Relaxed structures from a DFT study of the aqueous equilibrium CH4S ⇌ CH3S⁻ + H⁺; ligand, in any protonation state: methanethiolate

They can include metastable forms and fragments. Learned potentials proposed many of the starting structures.

A dissolved species (1 C, 4 H and 1 S atoms, singlet), relaxed in B3LYP-D4 in a continuum of water:
6
pbc="F F F"
C 0.022 -0.461 0.197
S -0.657 0.859 -0.864
H -0.612 -1.343 0.03
H 1.055 -0.704 -0.086
H -0.028 -0.181 1.258
H 0.22 1.83 -0.535

A dissolved species with 12 outer waters (1 C, 28 H, 12 O and 1 S atoms, singlet), relaxed in B3LYP-D4 in a continuum of water:
42
pbc="F F F"
C -1.418 -2.728 1.049
S -1.023 -3.841 -0.343
H -0.579 -2.809 1.752
H -1.499 -1.691 0.706
H -2.343 -3.041 1.549
H -2.083 -3.549 -1.124
O -0.642 0.721 -0.54
H -1.613 0.586 -0.673
H -0.196 -0.067 -0.93
O 0.118 0.336 2.063
H -0.208 0.528 1.147
H 0.63 1.137 2.326
O -4.181 -0.417 1.71
H -4.466 -1.343 1.718
H -3.432 -0.374 2.359
O 1.884 1.794 -4.005
H 1.174 1.951 -4.645
H 1.982 0.809 -3.966
O -2.11 -0.272 3.485
H -2.257 0.425 4.141
H -1.278 -0.011 3.009
O 1.761 2.519 2.568
H 2.348 2.327 1.798
H 2.322 2.399 3.349
O 2.381 -0.827 0.824
H 2.772 0.043 0.585
H 1.608 -0.571 1.375
O -3.324 0.262 -0.793
H -3.656 0.03 0.112
H -3.846 1.031 -1.066
O 0.923 -1.393 -1.403
H 1.512 -1.268 -0.611
H 0.432 -2.224 -1.235
O 2.227 -0.91 -3.746
H 1.74 -1.157 -2.919
H 1.818 -1.438 -4.448
O 3.098 1.813 0.259
H 3.959 2.172 -0.001
H 2.445 2.127 -0.429
O 1.179 2.596 -1.454
H 1.399 2.319 -2.375
H 0.444 2.003 -1.175

A dissolved species with 12 outer waters (1 C, 28 H, 12 O and 1 S atoms, singlet), relaxed in B3LYP-D4 in a continuum of water:
42
pbc="F F F"
C -0.536 -3.488 2.347
S 0.205 -2.558 3.732
H -1.596 -3.204 2.324
H -0.068 -3.209 1.394
H -0.452 -4.569 2.516
H 1.482 -2.962 3.568
O -0.364 3.106 -0.464
H -0.729 2.465 -1.112
H -0.817 2.889 0.388
O 0.655 -2.486 -1.466
H 1.027 -1.648 -1.842
H 0.399 -3.018 -2.235
O -3.632 -1.311 1.11
H -2.781 -1.288 0.605
H -3.439 -1.828 1.907
O -1.419 2.34 1.978
H -2.342 2.004 1.885
H -0.863 1.529 2.025
O 1.824 1.491 0.037
H 1.423 0.934 0.743
H 1.129 2.171 -0.149
O 0.187 0.077 1.746
H -0.355 -0.345 1.03
H 0.296 -0.617 2.429
O -1.312 -0.986 -0.267
H -1.377 -0.272 -0.942
H -0.707 -1.652 -0.674
O 1.448 0.007 -2.263
H 2.224 0.223 -2.831
H 1.626 0.492 -1.419
O -1.092 1.012 -2.195
H -1.607 1.03 -3.015
H -0.192 0.684 -2.441
O -4.004 1.341 1.727
H -3.904 0.381 1.506
H -4.466 1.724 0.966
O 3.813 0.77 -3.489
H 3.72 1.501 -4.118
H 4.084 1.194 -2.637
O 4.37 1.73 -0.973
H 4.659 2.652 -0.89
H 3.483 1.696 -0.54

A dissolved species with 12 outer waters (1 C, 28 H, 12 O and 1 S atoms, singlet), relaxed in B3LYP-D4 in a continuum of water:
42
pbc="F F F"
C 3.69 -1.234 0.053
S 4.94 -0.926 -1.241
H 3.688 -0.342 0.693
H 2.695 -1.36 -0.389
H 3.96 -2.111 0.654
H 4.766 -2.063 -1.946
O -2.128 -2.781 2.559
H -1.646 -1.973 2.856
H -2.946 -2.79 3.078
O -2.352 0.639 0.123
H -1.388 0.523 0.318
H -2.755 0.778 1.012
O -0.788 -0.435 3.161
H -0.168 -0.361 3.901
H -0.279 -0.199 2.342
O -2.493 -2.168 -0.123
H -2.431 -2.426 0.828
H -2.572 -1.187 -0.097
O 1.847 2.062 -0.28
H 2.136 1.708 -1.156
H 1.228 2.8 -0.491
O 0.111 -2.129 -0.849
H -0.85 -2.259 -0.619
H 0.552 -2.975 -0.678
O -3.172 0.909 2.776
H -3.892 0.306 3.014
H -2.349 0.445 3.057
O 0.273 0.123 0.749
H 0.397 -0.684 0.201
H 0.888 0.818 0.39
O 2.63 0.96 -2.694
H 1.899 0.323 -2.89
H 3.383 0.399 -2.419
O 0.046 4.106 -0.786
H 0.288 4.62 -1.57
H -0.84 3.717 -0.998
O -2.384 2.952 -1.322
H -2.422 2.117 -0.787
H -3.113 3.497 -0.99
O 0.522 -0.736 -3.167
H 0.652 -1.356 -3.9
H 0.376 -1.304 -2.371

A dissolved species (1 C, 3 H and 1 S atoms, charge -1, singlet), relaxed in B3LYP-D4 in a continuum of water:
5
pbc="F F F"
C -0.07 -0.094 -0.045
S 0.96 1.289 0.614
H 0.104 -0.253 -1.122
H -1.147 0.103 0.087
H 0.153 -1.046 0.466

A dissolved species with 12 outer waters (1 C, 27 H, 12 O and 1 S atoms, charge -1, singlet), relaxed in B3LYP-D4 in a continuum of water:
41
pbc="F F F"
C -0.287 -1.79 2.686
S 0.225 -0.979 1.123
H -0.995 -2.607 2.482
H -0.775 -1.066 3.355
H 0.587 -2.209 3.207
O 1.281 -2.854 -1.281
H 0.954 -2.391 -0.471
H 0.462 -3.045 -1.793
O 3.472 -1.106 1.305
H 2.486 -1.092 1.296
H 3.709 -0.503 0.569
O -3.855 0.598 -0.297
H -4.129 1.358 -0.833
H -3.217 0.967 0.366
O 1.475 1.804 0.17
H 1.17 1.031 0.699
H 2.36 1.543 -0.174
O 0.119 1.107 -2.274
H 0.508 1.425 -1.431
H -0.589 0.479 -1.998
O -1.728 -0.807 -1.381
H -2.562 -0.36 -1.103
H -1.234 -0.96 -0.534
O -1.922 1.396 1.474
H -1.491 2.217 1.131
H -1.244 0.685 1.333
O -0.569 3.604 0.483
H 0.248 3.088 0.291
H -0.914 3.857 -0.387
O 2.249 -0.656 -2.685
H 1.474 -0.047 -2.636
H 1.947 -1.466 -2.205
O 3.769 0.663 -0.881
H 4.548 1.075 -1.282
H 3.303 0.169 -1.611
O -1.151 -3.141 -2.675
H -1.033 -2.953 -3.619
H -1.479 -2.294 -2.285
O -2.301 1.462 4.211
H -2.698 2.319 4.423
H -2.175 1.479 3.232

A dissolved species with 12 outer waters (1 C, 27 H, 12 O and 1 S atoms, charge -1, singlet), relaxed in B3LYP-D4 in a continuum of water:
41
pbc="F F F"
C -0.766 -1.405 -0.707
S 0.881 -0.593 -0.819
H -1.527 -0.818 -1.242
H -1.081 -1.497 0.344
H -0.73 -2.412 -1.147
O 1.115 4.21 -0.286
H 0.554 3.527 -0.737
H 0.535 4.978 -0.173
O 1.81 3.087 2.115
H 1.555 3.548 1.275
H 1.5 3.669 2.825
O -0.391 2.247 -1.406
H -0.56 2.243 -2.379
H 0.077 1.385 -1.231
O 0.472 -3.479 2.725
H -0.433 -3.668 2.433
H 0.418 -2.596 3.172
O 0.457 -1.033 3.944
H -0.321 -0.901 4.506
H 0.391 -0.335 3.24
O 0.283 0.802 1.959
H 0.573 0.388 1.101
H 0.855 1.604 2.059
O 0.619 -0.404 -3.966
H 0.798 -0.475 -2.987
H 1.497 -0.409 -4.378
O -2.017 1.928 0.84
H -1.608 2.113 -0.035
H -1.271 1.524 1.342
O 1.033 -5.005 -1.328
H 1.624 -5.772 -1.344
H 1.437 -4.389 -0.666
O -0.749 1.968 -4.139
H -0.224 1.128 -4.166
H -0.231 2.605 -4.655
O 2.086 -3.227 0.484
H 1.819 -2.358 0.086
H 1.525 -3.309 1.292
O -3.959 0.009 0.536
H -4.774 0.414 0.867
H -3.268 0.709 0.648

A dissolved species with 12 outer waters (1 C, 27 H, 12 O and 1 S atoms, charge -1, singlet), relaxed in B3LYP-D4 in a continuum of water:
41
pbc="F F F"
C -3.5 -1.679 -0.27
S -1.927 -0.752 -0.096
H -3.439 -2.378 -1.117
H -4.339 -0.99 -0.447
H -3.71 -2.256 0.643
O 0.906 -2.002 -0.943
H -0.021 -1.759 -0.695
H 1.429 -1.851 -0.113
O 0.362 1.669 2.551
H -0.116 1.959 1.736
H 0.141 2.323 3.231
O 3.006 0.997 1.88
H 2.115 1.32 2.139
H 3.24 1.511 1.07
O -0.293 -1.067 2.682
H -0.867 -1.107 1.88
H -0.098 -0.108 2.768
O 1.09 -0.109 -2.978
H 0.125 -0.047 -3.168
H 1.136 -0.782 -2.258
O -3.27 0.832 2.406
H -2.817 0.388 1.65
H -2.614 0.799 3.12
O 2.162 -1.609 1.456
H 2.555 -0.705 1.533
H 1.314 -1.523 1.952
O 0.983 -4.611 -1.816
H 1.672 -4.635 -2.496
H 0.972 -3.674 -1.504
O 3.618 2.387 -0.428
H 3.837 3.316 -0.261
H 2.74 2.407 -0.897
O -1.695 0.083 -3.157
H -1.955 1.013 -3.237
H -1.802 -0.125 -2.19
O 1.232 2.326 -1.696
H 0.481 2.306 -1.064
H 1.203 1.45 -2.157
O -0.894 2.245 0.157
H -1.45 1.444 0.002
H -1.511 2.993 0.134
